Relaxed crystal structures

V3SeI7 (P3m1), relaxed in r2SCAN+rVV10:
{"group": "P3m1", "cell": {"a": 7.696, "c": 6.623}, "sites": [["V", "3d", 0.1467, 0.8533, 0], ["Se", "1a", 0, 0, 0.2311], ["I", "1b", "1/3", "2/3", 0.7742], ["I", "3d", 0.5001, 0.4999, 0.2276], ["I", "3d", 0.8349, 0.1651, 0.7361]]}

V2OI2 (I4/mmm), relaxed in r2SCAN+rVV10:
{"group": "I4/mmm", "cell": {"a": 4.104, "c": 13.848}, "sites": [["V", "4c", 0, 0.5, 0], ["O", "2b", 0, 0, 0.5], ["I", "4e", 0, 0, 0.1435]]}

VSe4 (C2/c), relaxed in r2SCAN+rVV10:
{"group": "C2/c", "cell": {"a": 9.231, "b": 10.623, "c": 6.61, "beta": 127.68}, "sites": [["V", "4e", 0, 0.0006, 0.25], ["Se", "8f", 0.1449, 0.1611, 0.6266], ["Se", "8f", 0.235, 0.4599, 0.7739]]}

Co2SeI2 (I-4m2), relaxed in r2SCAN+rVV10:
{"group": "I-4m2", "cell": {"a": 4.006, "c": 17.86}, "sites": [["Se", "2a", 0, 0, 0], ["Co", "4f", 0, 0.5, 0.0738], ["I", "4e", 0, 0, 0.336]]}

Co5Se4I2 (P-4m2), relaxed in r2SCAN+rVV10:
{"group": "P-4m2", "cell": {"a": 3.934, "c": 17.214}, "sites": [["Co", "1a", 0, 0, 0], ["Co", "2f", 0.5, 0.5, 0.1574], ["Co", "2e", 0, 0, 0.3144], ["Se", "2g", 0, 0.5, 0.0786], ["Se", "2g", 0, 0.5, 0.7639], ["I", "2g", 0, 0.5, 0.4097]]}

Co5Se4I2 (P-4m2), relaxed in r2SCAN+rVV10:
{"group": "P-4m2", "cell": {"a": 3.848, "c": 17.16}, "sites": [["Co", "1a", 0, 0, 0], ["Co", "2f", 0.5, 0.5, 0.3486], ["Co", "2e", 0, 0, 0.3411], ["Se", "2g", 0, 0.5, 0.737], ["Se", "2g", 0, 0.5, 0.4268], ["I", "2g", 0, 0.5, 0.0973]]}

Co5Se4I2 (P-3m1), relaxed in r2SCAN+rVV10:
{"group": "P-3m1", "cell": {"a": 3.772, "c": 16.983}, "sites": [["Co", "1a", 0, 0, 0], ["Co", "2c", 0, 0, 0.1549], ["Co", "2c", 0, 0, 0.3012], ["Se", "2d", "1/3", "2/3", 0.0727], ["Se", "2d", "1/3", "2/3", 0.7748], ["I", "2d", "1/3", "2/3", 0.3962]]}
